Relaxed structures from a DFT study of the aqueous cleavage of the Si-N bond of SiF3-NHSiH3 (a cluster model of silicon nitride) by HF with HCl; 3 further explicit waters, its parts already together

They can include metastable forms and fragments. Learned potentials proposed many of the starting structures.

The reactants' complex (1 Cl, 4 F, 12 H, 1 N, 3 O and 2 Si atoms, singlet), relaxed in B3LYP-D4 in a continuum of water:
23
pbc="F F F"
F -0.282 -1.973 -1.639
Si 0.86 -0.892 -1.912
F 2.18 -1.534 -1.293
F 1.024 -0.9 -3.497
N 0.575 0.628 -1.308
Si -0.358 1.952 -1.958
F -0.549 -2.471 1.679
Cl 1.81 1.291 1.634
O -1.246 1.459 1.922
O 1.703 -1.757 1.832
O -2.13 -0.621 0.957
H -2.139 -0.566 -0.015
H -1.417 2.35 -1
H 0.51 3.124 -2.221
H -0.968 1.476 -3.221
H -1.502 -1.372 1.214
H 1.756 -0.762 1.771
H 2.226 -2.099 1.087
H -0.253 1.453 1.851
H 0.475 -2.147 1.731
H -1.541 2.227 1.406
H -1.734 0.317 1.358
H 0.999 0.816 -0.379

The products' complex (1 Cl, 4 F, 12 H, 1 N, 3 O and 2 Si atoms, singlet), relaxed in B3LYP-D4 in a continuum of water:
23
pbc="F F F"
F -0.686 -1.569 -0.301
Si 0.449 -1.962 -1.508
F 0.787 -3.347 -0.721
F 1.578 -2.333 -2.695
N -0.528 1.758 -0.763
Si -2.122 1.274 0.001
F -0.751 -1.989 -2.608
Cl 1.013 2.996 1.684
O 0.016 -1.386 2.362
O 1.243 -0.524 -1.138
O 1.776 0.14 1.381
H -0.644 2.311 -1.623
H -2.829 2.551 0.209
H -2.808 0.408 -0.972
H -1.784 0.608 1.266
H -0.647 -0.922 2.898
H 2.012 -0.332 -1.699
H -0.428 -1.577 1.509
H 0.083 0.949 -0.999
H 0.025 2.34 -0.083
H 1.533 1.123 1.514
H 1.068 -0.442 1.878
H 1.642 -0.075 0.407

An intermediate (1 Cl, 4 F, 12 H, 1 N, 3 O and 2 Si atoms, singlet), relaxed in B3LYP-D4 in a continuum of water:
23
pbc="F F F"
F -2.499 -1.742 0.082
Si -0.884 -1.365 0.204
F -0.386 -2.675 -0.716
F -0.658 -2.192 1.629
N -1.017 -0.303 -1.418
Si -0.57 -1.066 -3
F -1.197 0.085 1.047
Cl 1.552 1.731 -1.039
O 0.95 -0.854 0.298
O 0.128 1.156 3.009
O 1.618 2.709 1.869
H -1.987 0.034 -1.465
H -0.745 -0.012 -4.023
H -1.497 -2.184 -3.25
H 0.841 -1.48 -2.923
H 1.268 3.615 1.925
H 0.656 0.482 3.475
H 1.586 -1.543 0.036
H 1.255 0.015 -0.119
H 0.822 1.878 2.498
H -0.453 0.561 -1.316
H 1.608 2.468 0.902
H -0.391 0.686 2.299

An intermediate (1 Cl, 4 F, 12 H, 1 N, 3 O and 2 Si atoms, singlet), relaxed in B3LYP-D4 in a continuum of water:
23
pbc="F F F"
F 2.859 0.559 0.709
Si 1.84 -0.607 0.044
F 3.009 -1.735 0.154
F 1.804 0.222 -1.371
N 0.645 -0.333 1.285
Si 1.016 0.417 2.836
F 0.818 -1.805 -0.694
Cl -3.452 -0.966 0.071
O -1.344 -1.29 -2.001
O -1.382 1.166 0.243
O -0.685 1.217 -2.282
H -0.575 0.661 0.63
H 2.213 -0.167 3.486
H 1.202 1.875 2.668
H -0.167 0.174 3.698
H -1.162 1.341 -0.729
H -2.103 -1.258 -1.316
H -1.161 -0.328 -2.269
H -0.518 -1.578 -1.507
H -2.149 0.494 0.242
H -0.022 -1.104 1.369
H 0.29 1.203 -2.297
H -0.975 1.841 -2.969

An intermediate (1 Cl, 4 F, 12 H, 1 N, 3 O and 2 Si atoms, singlet), relaxed in B3LYP-D4 in a continuum of water:
23
pbc="F F F"
F -2.441 -1.218 2.113
Si -1.767 -0.643 0.756
F -1.651 -1.646 -0.518
F -3.204 -0.03 0.211
N -0.072 -1.327 1.364
Si 0.768 -0.486 2.74
F -1.084 0.832 0.752
Cl 2.197 -1.062 -0.9
O -0.2 -0.512 -2.806
O 1.655 1.996 -0.716
O -0.39 1.907 -2.172
H -0.192 -2.323 1.588
H 1.695 -1.467 3.34
H 1.488 0.663 2.165
H -0.267 -0.065 3.702
H -1.181 2.062 -1.625
H 0.455 2.018 -1.554
H 1.938 1.045 -0.723
H -0.933 -1.031 -2.433
H 2.386 2.489 -1.12
H 0.587 -0.774 -2.263
H -0.387 0.89 -2.46
H 0.6 -1.321 0.561
